Relaxed structures: P4/nmm PbBrF(001) on P4/nmm LaOBr(001)

1 cell of PbBrF(001) on 1 of LaOBr(001), with [010] along [100]; the film is strained by −0.7% and −0.7% in the plane and +1.5% along its normal. The learned potential PET-MAD placed the film on the substrate, for up to three pairs of terminations. DFT then relaxed up to 6 Å on each side of the interface, with the rest of the substrate held and the rest of the film rigid, and the same atoms of each slab alone.

The interface (12 Br, 6 F, 6 La, 6 O and 6 Pb atoms), relaxed in r2SCAN+rVV10:
36
Lattice="4.1433 0 0 0 4.1433 0 0 0 57.6" pbc="T T F"
Br 2.07 0.003 7.158
La 0.003 2.072 8.746
O 0.007 0.002 9.943
O 2.076 2.072 9.941
La 2.073 0.003 11.143
Br 0 2.072 12.635
Br 2.072 0 14.66
La 0 2.072 16.154
O 0 0 17.348
O 2.072 2.072 17.348
La 2.072 0 18.543
Br 0 2.072 20.036
Br 2.072 0 22.061
La 0.001 2.074 23.558
O 0.002 0.002 24.754
O 2.073 2.074 24.754
La 2.074 0.003 25.951
Br 0.002 2.076 27.445
Br 2.074 0.007 29.632
Pb 0.001 2.08 30.859
F 0.002 0.009 32.322
F 2.074 2.081 32.322
Pb 2.073 0.009 33.783
Br 0.002 2.081 34.998
Br 2.073 0.01 37.292
Pb 0.002 2.082 38.507
F 0.002 0.01 39.975
F 2.073 2.081 39.975
Pb 2.073 0.01 41.443
Br 0.002 2.081 42.658
Br 2.073 0.01 44.953
Pb 0.002 2.083 46.185
F 0.004 0.012 47.66
F 2.075 2.083 47.651
Pb 2.068 0.005 49.132
Br 0.004 2.085 50.43

The strained slab of P4/nmm PbBrF(001) alone (6 Br, 6 F and 6 Pb atoms), relaxed in r2SCAN+rVV10:
18
Lattice="4.1433 0 0 0 4.1433 0 0 0 34.56" pbc="T T F"
Br 2.075 0.018 6.869
Pb 0.001 2.085 8.153
F 0.002 0.015 9.612
F 2.075 2.084 9.611
Pb 2.074 0.013 11.075
Br 0.001 2.084 12.297
Br 2.072 0.012 14.591
Pb 0.001 2.084 15.806
F 0.001 0.012 17.274
F 2.072 2.084 17.274
Pb 2.073 0.012 18.742
Br 0.001 2.084 19.957
Br 2.072 0.012 22.252
Pb 0.001 2.086 23.484
F 2.075 2.086 24.95
F 0.003 0.014 24.959
Pb 2.067 0.008 26.431
Br 0.004 2.087 27.729
